Relaxed structures from a DFT study of interstitial N in GaAs (F-43m)

They can include metastable forms, forms that only their symmetry keeps from distorting, and reference structures, such as a clean host or a free molecule. Many lattices were held, and may come from another functional. Learned potentials proposed many of the starting structures, and made any amorphous part.

A supercell with the defect (108 As, 108 Ga and 1 N atoms, charge +1), relaxed in r2SCAN:
217
Lattice="0 0 -17.0037 17.0042 0 0 0 -17.0043 0" pbc="T T T"
Ga 14.052 -14.098 -17
Ga 11.309 -11.306 -16.997
Ga 0.001 -5.666 -16.998
Ga 5.689 -5.689 -16.992
Ga 5.703 -0.003 -17.001
Ga 16.23 -0.026 -16.978
Ga 2.951 -2.892 -16.944
N 1.074 -0.208 -16.793
As 1.688 -15.755 -15.748
As 7.097 -15.583 -15.584
As 12.703 -15.575 -15.582
As 15.582 -12.779 -15.621
As 4.268 -12.745 -15.587
As 9.911 -12.742 -15.585
As 1.415 -9.922 -15.59
As 7.08 -9.917 -15.585
As 12.762 -9.924 -15.588
As 4.247 -7.086 -15.585
As 9.909 -7.116 -15.58
As 15.589 -7.084 -15.587
As 7.11 -4.275 -15.582
As 12.678 -4.315 -15.561
As 1.422 -4.244 -15.59
As 4.343 -1.45 -15.554
As 9.909 -1.421 -15.583
As 15.307 -1.554 -15.451
Ga 16.996 -14.318 -14.323
Ga 5.683 -14.169 -14.169
Ga 11.311 -14.152 -14.155
Ga 2.827 -11.35 -14.179
Ga 8.497 -11.33 -14.167
Ga 14.18 -11.349 -14.17
Ga 0.003 -8.503 -14.171
Ga 5.66 -8.508 -14.167
Ga 11.345 -8.513 -14.164
Ga 2.835 -5.668 -14.162
Ga 8.51 -5.692 -14.159
Ga 14.171 -5.678 -14.164
Ga 0.014 -2.826 -14.178
Ga 11.301 -2.847 -14.157
Ga 8.505 0 -14.16
Ga 14.022 -16.993 -14.081
Ga 5.731 -2.867 -14.136
Ga 2.951 -0.059 -14.111
As 1.404 -12.853 -12.851
As 15.581 -15.621 -12.784
As 12.754 -12.753 -12.754
As 7.085 -12.749 -12.751
As 4.24 -9.929 -12.755
As 9.92 -9.92 -12.751
As 15.592 -9.927 -12.76
As 1.416 -7.086 -12.752
As 4.257 -4.254 -12.75
As 15.588 -4.246 -12.758
As 1.422 -1.413 -12.76
As 4.292 -15.582 -12.725
As 9.913 -15.585 -12.743
As 7.078 -7.093 -12.749
As 12.757 -7.092 -12.748
As 9.909 -4.267 -12.737
As 7.111 -1.422 -12.729
As 12.678 -1.443 -12.69
Ga 14.181 -14.17 -11.352
Ga 0.005 -11.386 -11.386
Ga 11.299 -16.998 -11.295
Ga 2.832 -14.178 -11.346
Ga 8.498 -14.167 -11.332
Ga 5.664 -11.336 -11.336
Ga 11.336 -11.335 -11.334
Ga 2.831 -8.508 -11.335
Ga 8.502 -8.504 -11.334
Ga 14.175 -8.51 -11.333
Ga -0.001 -5.668 -11.336
Ga 5.665 -5.675 -11.329
Ga 11.342 -5.676 -11.328
Ga 2.835 -2.841 -11.336
Ga 8.51 -2.845 -11.312
Ga 14.171 -2.84 -11.326
Ga 0.001 -0.005 -11.338
Ga 5.689 -0.012 -11.315
As 1.415 -15.589 -9.924
As 7.086 -15.584 -9.913
As 12.762 -15.586 -9.926
As 4.241 -12.752 -9.926
As 9.92 -12.752 -9.921
As 15.591 -12.759 -9.929
As 1.408 -9.94 -9.943
As 7.083 -9.919 -9.92
As 12.753 -9.919 -9.919
As 4.246 -7.088 -9.916
As 9.918 -7.087 -9.917
As 15.589 -7.085 -9.919
As 1.416 -4.252 -9.919
As 7.078 -4.255 -9.911
As 12.757 -4.256 -9.912
As 4.247 -1.419 -9.918
As 9.909 -1.424 -9.888
As 15.588 -1.417 -9.92
Ga 0.003 -14.17 -8.505
Ga 5.662 -14.168 -8.507
Ga 11.345 -14.166 -8.512
Ga 2.831 -11.331 -8.508
Ga 8.502 -11.334 -8.505
Ga 14.175 -11.333 -8.51
Ga 0.003 -8.502 -8.503
Ga 5.668 -8.501 -8.503
Ga 11.336 -8.502 -8.502
Ga 2.831 -5.669 -8.496
Ga 8.502 -5.67 -8.5
Ga 14.175 -5.671 -8.494
Ga 0.003 -2.833 -8.501
Ga 5.66 -2.837 -8.497
Ga 11.345 -2.84 -8.491
Ga 2.833 0.001 -8.503
Ga 8.491 0.001 -8.496
Ga 14.172 0 -8.503
As 4.249 -15.586 -7.087
As 9.917 -15.582 -7.106
As 15.589 -15.585 -7.086
As 1.416 -12.749 -7.089
As 7.081 -12.749 -7.093
As 12.757 -12.748 -7.092
As 4.247 -9.915 -7.09
As 9.918 -9.917 -7.087
As 15.588 -9.917 -7.087
As 1.407 -7.061 -7.064
As 7.083 -7.084 -7.085
As 12.753 -7.085 -7.085
As 9.92 -4.253 -7.084
As 4.24 -4.249 -7.075
As 15.592 -4.244 -7.077
As 1.415 -1.414 -7.082
As 7.08 -1.419 -7.087
As 12.762 -1.416 -7.08
Ga 0.001 -16.998 -5.669
Ga 5.678 -16.998 -5.678
Ga 2.84 -14.157 -5.676
Ga 8.514 -14.16 -5.692
Ga 14.169 -14.166 -5.679
Ga 0.001 -11.333 -5.671
Ga 5.667 -11.328 -5.676
Ga 11.341 -11.33 -5.675
Ga 2.831 -8.496 -5.673
Ga 8.502 -8.499 -5.67
Ga 14.174 -8.495 -5.671
Ga 5.664 -5.668 -5.669
Ga 11.336 -5.67 -5.67
Ga 2.827 -2.825 -5.654
Ga 8.497 -2.837 -5.674
Ga 14.18 -2.834 -5.655
Ga 11.309 -0.007 -5.699
Ga 0.005 -5.618 -5.618
As 1.424 -15.581 -4.255
As 7.112 -15.582 -4.28
As 12.694 -15.564 -4.3
As 15.583 -12.754 -4.251
As 4.258 -12.747 -4.257
As 9.912 -12.739 -4.265
As 1.416 -9.915 -4.255
As 7.081 -9.911 -4.256
As 12.756 -9.912 -4.256
As 4.241 -7.078 -4.252
As 9.92 -7.084 -4.253
As 7.085 -4.253 -4.256
As 12.754 -4.25 -4.251
As 4.268 -1.417 -4.258
As 9.911 -1.419 -4.263
As 15.591 -7.076 -4.245
As 1.404 -4.153 -4.151
As 15.582 -1.383 -4.225
Ga 2.937 -16.917 -2.876
Ga 5.741 -14.129 -2.875
Ga 11.311 -2.849 -2.852
Ga 14.052 -0.005 -2.906
Ga 0.027 -14.155 -2.85
Ga 11.306 -14.159 -2.845
Ga 2.84 -11.328 -2.847
Ga 8.514 -11.313 -2.844
Ga 14.169 -11.325 -2.838
Ga 0.003 -8.499 -2.834
Ga 5.662 -8.497 -2.837
Ga 11.345 -8.492 -2.838
Ga 2.832 -5.658 -2.826
Ga 8.498 -5.672 -2.837
Ga 14.181 -5.652 -2.834
Ga 5.683 -2.835 -2.835
Ga 8.503 0.001 -2.845
Ga 16.995 -2.681 -2.686
As 4.362 -15.547 -1.457
As 15.388 -15.474 -1.53
As 9.908 -15.582 -1.422
As 1.424 -12.749 -1.423
As 7.112 -12.725 -1.423
As 12.694 -12.704 -1.441
As 4.249 -9.917 -1.419
As 9.917 -9.898 -1.422
As 15.589 -9.918 -1.419
As 1.415 -7.08 -1.416
As 7.086 -7.091 -1.42
As 12.762 -7.079 -1.418
As 4.292 -4.279 -1.422
As 9.913 -4.261 -1.42
As 15.581 -4.22 -1.384
As 7.098 -1.42 -1.422
As 12.703 -1.423 -1.429
As 1.687 -1.255 -1.247
Ga 2.937 -14.128 -0.088
Ga 8.503 -14.16 -0.002
Ga 0.001 -11.336 -0.006
Ga 5.678 -11.326 -0.006
Ga 2.833 -8.502 -0.001
Ga 8.491 -8.508 -0.002
Ga 14.172 -8.501 -0.001
Ga 11.298 -5.71 -0.007
Ga 14.022 -2.924 -0.012
Ga 8.505 -2.844 0
Ga 11.304 0 -0.001
